Relaxed crystal structures

Au2HfAl (Fm-3m), relaxed in r2SCAN+rVV10:
{"group": "Fm-3m", "cell": {"a": 6.55}, "sites": [["Al", "4a", 0, 0, 0], ["Hf", "4b", 0.5, 0.5, 0.5], ["Au", "8c", 0.25, 0.25, 0.25]]}

Pt2HfAl (P63/mmc), relaxed in r2SCAN+rVV10:
{"group": "P6_3/mmc", "cell": {"a": 4.244, "c": 8.603}, "sites": [["Al", "2a", 0, 0, 0], ["Hf", "2c", "1/3", "2/3", 0.25], ["Pt", "4f", "1/3", "2/3", 0.5876]]}

HfW2Au (P4/nmm), relaxed in r2SCAN+rVV10:
{"group": "P4/nmm", "origin": 1, "cell": {"a": 3.261, "c": 12.902}, "sites": [["Au", "2c", 0, 0.5, 0.0663], ["Hf", "2c", 0, 0.5, 0.8104], ["W", "2c", 0, 0.5, 0.3224], ["W", "2c", 0, 0.5, 0.5626]]}

YHfPt2 (Pmmn), relaxed in r2SCAN+rVV10:
{"group": "Pmmn", "origin": 1, "cell": {"a": 3.522, "b": 4.385, "c": 10.41}, "sites": [["Y", "2a", 0, 0, 0.8869], ["Pt", "2a", 0, 0, 0.1764], ["Pt", "2b", 0, 0.5, 0.3548], ["Hf", "2b", 0, 0.5, 0.6076]]}

LuHfPt2 (Pmmn), relaxed in r2SCAN+rVV10:
{"group": "Pmmn", "origin": 1, "cell": {"a": 3.463, "b": 4.359, "c": 10.275}, "sites": [["Lu", "2a", 0, 0, 0.8901], ["Pt", "2a", 0, 0, 0.1703], ["Pt", "2b", 0, 0.5, 0.351], ["Hf", "2b", 0, 0.5, 0.6091]]}

YHfRh2 (Cmcm), relaxed in r2SCAN+rVV10:
{"group": "Cmcm", "cell": {"a": 3.324, "b": 19.943, "c": 4.551}, "sites": [["Hf", "4c", 0, 0.0581, 0.25], ["Rh", "4c", 0, 0.4476, 0.25], ["Y", "4c", 0, 0.8107, 0.25], ["Rh", "4c", 0, 0.6609, 0.25]]}

CaHfIr2 (Cmcm), relaxed in r2SCAN+rVV10:
{"group": "Cmcm", "cell": {"a": 3.192, "b": 20.162, "c": 4.714}, "sites": [["Hf", "4c", 0, 0.0588, 0.25], ["Ir", "4c", 0, 0.4477, 0.25], ["Ca", "4c", 0, 0.8107, 0.25], ["Ir", "4c", 0, 0.6608, 0.25]]}

LaHfRh2 (Cmcm), relaxed in r2SCAN+rVV10:
{"group": "Cmcm", "cell": {"a": 3.491, "b": 20.67, "c": 4.494}, "sites": [["Hf", "4c", 0, 0.0545, 0.25], ["Rh", "4c", 0, 0.451, 0.25], ["La", "4c", 0, 0.8152, 0.25], ["Rh", "4c", 0, 0.6532, 0.25]]}

LaHfIr2 (Cmcm), no spin, relaxed in r2SCAN+rVV10:
{"group": "Cmcm", "cell": {"a": 3.524, "b": 20.697, "c": 4.488}, "sites": [["Hf", "4c", 0, 0.0549, 0.25], ["Ir", "4c", 0, 0.4509, 0.25], ["La", "4c", 0, 0.8143, 0.25], ["Ir", "4c", 0, 0.6531, 0.25]]}

LaHfIr2 (Cmcm), relaxed in r2SCAN+rVV10:
{"group": "Cmcm", "cell": {"a": 3.524, "b": 20.697, "c": 4.488}, "sites": [["Hf", "4c", 0, 0.0549, 0.25], ["Ir", "4c", 0, 0.4509, 0.25], ["La", "4c", 0, 0.8143, 0.25], ["Ir", "4c", 0, 0.6531, 0.25]]}
